Relaxed surfaces of Ti3GaC (Cmcm)

Miller indices refer to the conventional cell with roughly a = 3.1 Å, b = 10.6 Å, c = 8.3 Å. A slab's termination, or an adsorbate's site, needn't be the most stable one. Unless it was free, the lattice is the bulk crystal's, which may come from another functional.

A (010) slab (6 C, 6 Ga and 18 Ti atoms), relaxed in PBEsol:
30
Lattice="3.1091 0 0 0 8.3637 0 0 0 30.5457" pbc="T T F"
Ga 0 2.091 7.486
Ti 0 4.63 8.679
Ti 0 7.916 8.679
Ti 1.555 2.091 9.586
C 1.555 4.211 9.952
C 1.555 8.335 9.952
Ti 1.555 6.273 10.489
Ti 0 0.33 11.317
Ti 0 3.851 11.317
Ga 1.555 2.091 12.626
Ga 0 6.273 12.658
Ti 1.555 4.512 13.919
Ti 1.555 8.034 13.919
Ti 0 2.091 14.858
C 0 0 15.273
C 0 4.182 15.273
Ti 0 6.273 15.688
Ti 1.555 0.33 16.627
Ti 1.555 3.852 16.627
Ga 0 2.091 17.887
Ga 1.555 6.273 17.92
Ti 0 4.512 19.228
Ti 0 8.033 19.228
Ti 1.555 2.091 20.057
C 1.555 0.029 20.593
C 1.555 4.153 20.593
Ti 1.555 6.273 20.959
Ti 0 0.448 21.867
Ti 0 3.734 21.867
Ga 0 6.273 23.059

A (010) slab (6 C, 6 Ga and 18 Ti atoms), relaxed in PBEsol with the first 10 atoms held:
30
Lattice="3.1091 0 0 0 8.3637 0 0 0 29.2817" pbc="T T F"
Ti 1.555 4.519 12.638
Ti 1.555 8.027 12.638
Ti 0 2.091 13.582
C 0 0 13.991
C 0 4.182 13.991
Ti 0 6.273 14.4
Ti 1.555 0.337 15.344
Ti 1.555 3.845 15.344
Ga 0 2.091 16.644
Ga 1.555 6.273 16.626
Ti 0 4.714 7.442
Ti 0 7.832 7.442
Ti 1.555 2.091 8.361
C 1.555 4.19 8.655
C 1.555 8.356 8.655
Ti 1.555 6.273 9.196
Ti 0 0.34 10.05
Ti 0 3.842 10.05
Ga 1.555 2.091 11.358
Ga 0 6.273 11.371
Ti 0 4.505 17.935
Ti 0 8.041 17.935
Ti 1.555 2.091 18.852
C 1.555 0.015 19.296
C 1.555 4.167 19.296
Ti 1.555 6.273 19.614
Ti 0 0.365 20.648
Ti 0 3.817 20.648
Ga 0 6.273 21.753
Ga 1.555 2.091 21.952

A (011) slab (8 C, 8 Ga and 24 Ti atoms), relaxed in PBEsol:
40
Lattice="3.1091 0 0 0 13.4831 0 0 0 27.3125" pbc="T T F"
Ti 0 12.486 7.533
Ti 1.555 10.107 7.681
Ti 0 2.842 8.274
C 1.555 4.127 8.647
Ga 1.555 0.755 8.743
Ga 1.555 7.584 8.721
C 0 10.879 8.785
Ti 0 5.4 9.252
Ti 1.555 11.745 9.885
Ti 0 9.279 10.159
Ti 1.555 3.181 10.632
Ti 0 0.702 10.916
Ti 1.555 7.011 11.409
C 1.555 1.565 12.019
Ga 0 4.913 11.984
C 0 8.28 12.027
Ga 0 11.673 12.048
Ti 1.555 9.55 12.594
Ti 0 2.406 13.132
Ti 1.555 13.428 13.401
Ti 0 7.309 13.911
Ti 1.555 4.848 14.18
Ti 0 11.188 14.719
Ga 1.555 2.342 15.329
C 0 5.69 15.293
Ga 1.555 9.064 15.264
C 1.555 12.458 15.286
Ti 0 0.244 15.903
Ti 1.555 6.553 16.396
Ti 0 4.074 16.68
Ti 1.555 11.459 17.153
Ti 0 8.993 17.428
Ti 1.555 1.855 18.06
C 1.555 9.859 18.527
Ga 0 6.5 18.57
Ga 0 13.154 18.591
C 0 3.127 18.666
Ti 1.555 4.412 19.039
Ti 0 10.631 19.632
Ti 1.555 8.252 19.779

A (130) slab (10 C, 10 Ga and 30 Ti atoms), relaxed in PBEsol:
50
Lattice="7.0506 0 0 0 8.3637 0 0 0 25.1813" pbc="T T F"
Ga 1.898 6.273 7.382
Ti 6.968 4.486 7.757
Ti 4.615 6.273 7.804
Ti 6.968 8.059 7.757
C 4.997 0.033 7.878
C 4.997 4.149 7.878
Ti 2.977 0.334 8.225
Ti 2.977 3.848 8.225
Ga 0.976 2.091 8.348
Ti 5.338 2.091 8.398
Ga 7.028 6.273 9.664
Ti 5 4.526 10.021
Ti 2.691 6.273 9.962
Ti 5 8.02 10.021
C 2.935 0.003 10.256
C 2.935 4.178 10.256
Ti 0.885 0.36 10.484
Ti 3.282 2.091 10.487
Ti 0.885 3.822 10.484
Ga 5.929 2.091 10.941
Ga 4.9 6.273 12.055
Ti 2.916 4.487 12.291
Ti 0.568 6.273 12.322
Ti 2.916 8.058 12.291
C 0.881 0 12.591
C 0.881 4.182 12.591
Ti 5.896 0.305 12.89
Ti 1.193 2.091 12.859
Ti 5.896 3.876 12.89
Ga 3.913 2.091 13.126
Ga 2.883 6.273 14.241
Ti 0.877 4.542 14.697
Ti 5.531 6.273 14.694
Ti 0.877 8.004 14.697
C 5.878 4.185 14.926
C 5.878 8.36 14.926
Ti 3.813 0.344 15.16
Ti 6.121 2.091 15.219
Ti 3.813 3.838 15.16
Ga 1.785 2.091 15.517
Ga 0.785 6.273 16.833
Ti 3.475 6.273 16.784
Ti 5.835 4.515 16.956
Ti 5.835 8.03 16.956
C 3.816 4.214 17.303
C 3.816 8.331 17.303
Ti 1.844 0.304 17.424
Ti 4.198 2.091 17.377
Ti 1.844 3.877 17.424
Ga 6.914 2.091 17.799

A (001) slab (4 C, 4 Ga and 12 Ti atoms), relaxed in PBEsol with the first 7 atoms held:
20
Lattice="3.1091 0 0 1.5546 5.2878 0 0 0 29.6734" pbc="T T F"
Ti 1.555 1.353 13.286
C 0 0 13.623
Ti 3.109 3.935 13.96
Ti 3.109 0.409 15.714
Ga 1.555 2.635 15.714
Ti 3.109 3.935 17.468
C 0 0 17.805
Ga 1.555 2.626 7.259
Ti 3.109 0.391 7.476
Ti 3.109 3.926 9.078
C 0 0 9.478
Ti 1.555 1.357 9.784
Ga 3.109 2.663 11.532
Ti 1.555 4.875 11.534
Ti 1.555 1.352 18.133
Ga 3.109 2.642 19.9
Ti 1.555 4.867 19.896
Ti 1.555 1.27 21.586
C 1.555 5.231 22.081
Ti 3.109 3.906 22.271

A (021) slab (6 C, 6 Ga and 18 Ti atoms), relaxed in PBEsol with the first 13 atoms held:
30
Lattice="3.1091 0 0 1.5546 9.895 0 0 0 28.1613" pbc="T T F"
Ti 1.555 1.679 11.819
Ti 1.555 6.66 11.872
Ga 3.109 8.836 12.034
Ti 3.109 4.103 12.372
C 3.109 2.117 13.143
Ti 3.109 0.131 13.915
Ga 1.555 5.292 14.253
Ti 3.109 7.469 14.414
Ti 1.555 2.555 14.467
C 1.555 8.477 15.378
Ti 3.109 4.504 16.289
Ti 3.109 9.485 16.342
Ga 3.109 1.767 16.503
Ti 1.555 8.918 7.394
Ga 1.555 6.223 7.623
Ti 1.555 1.288 8.067
C 3.109 9.241 8.705
Ti 3.109 7.27 9.497
Ga 3.109 2.498 9.827
Ti 1.555 4.672 9.917
Ti 1.555 9.667 10.032
C 3.109 5.65 10.889
Ti 1.555 6.937 16.839
C 1.555 4.966 17.624
Ti 1.555 2.954 18.272
Ga 3.109 8.12 18.727
Ti 3.109 5.337 18.919
Ti 3.109 0.479 18.992
C 1.555 1.544 19.943
Ti 3.109 2.739 20.505

A (150) slab (12 C, 12 Ga and 36 Ti atoms), relaxed in PBEsol:
60
Lattice="8.3637 0 0 0 9.401 0 0 0 24.3332" pbc="T T F"
Ga 2.091 5.014 7.462
Ti 0.294 2.961 7.612
Ti 3.888 2.961 7.612
C 0.047 0.908 7.725
C 4.135 0.908 7.725
Ti 6.273 1.123 7.682
Ti 4.468 8.328 8.082
Ti 8.078 8.328 8.082
Ga 6.273 6.259 8.204
Ti 2.091 0.728 8.303
Ga 2.091 7.449 8.857
Ti 6.273 3.621 9.24
Ti 0.283 5.51 9.325
Ti 3.899 5.51 9.325
C 4.188 3.465 9.557
C 8.358 3.465 9.557
Ti 4.51 1.397 9.828
Ti 8.035 1.397 9.828
Ti 2.091 3.188 9.884
Ga 6.273 8.765 9.964
Ga 2.091 0.704 10.918
Ti 6.273 6.244 11.012
Ti 0.358 8.047 10.997
Ti 3.824 8.047 10.997
C 0.005 6.015 11.32
C 4.177 6.015 11.32
Ti 4.495 3.958 11.547
Ti 8.051 3.958 11.547
Ga 6.273 1.982 11.748
Ti 2.091 5.778 11.671
Ga 2.091 3.234 12.586
Ti 6.273 8.838 12.662
Ti 0.313 1.258 12.786
Ti 3.869 1.258 12.786
C 4.187 8.602 13.013
C 8.359 8.602 13.013
Ti 4.54 6.57 13.336
Ti 8.006 6.57 13.336
Ti 2.091 8.373 13.321
Ga 6.273 4.512 13.415
Ti 6.273 2.028 14.449
Ga 2.091 5.851 14.369
Ti 0.329 3.819 14.505
Ti 3.853 3.819 14.505
C 0.006 1.751 14.776
C 4.176 1.751 14.776
Ti 4.464 9.107 15.008
Ti 8.081 9.107 15.008
Ti 2.091 1.595 15.093
Ga 6.273 7.168 15.476
Ti 6.273 4.488 16.03
Ga 2.091 8.358 16.129
Ti 0.286 6.289 16.251
Ti 3.896 6.289 16.251
C 4.229 4.308 16.608
C 8.317 4.308 16.608
Ti 4.475 2.255 16.721
Ti 8.07 2.255 16.721
Ti 2.091 4.092 16.651
Ga 6.273 0.201 16.871
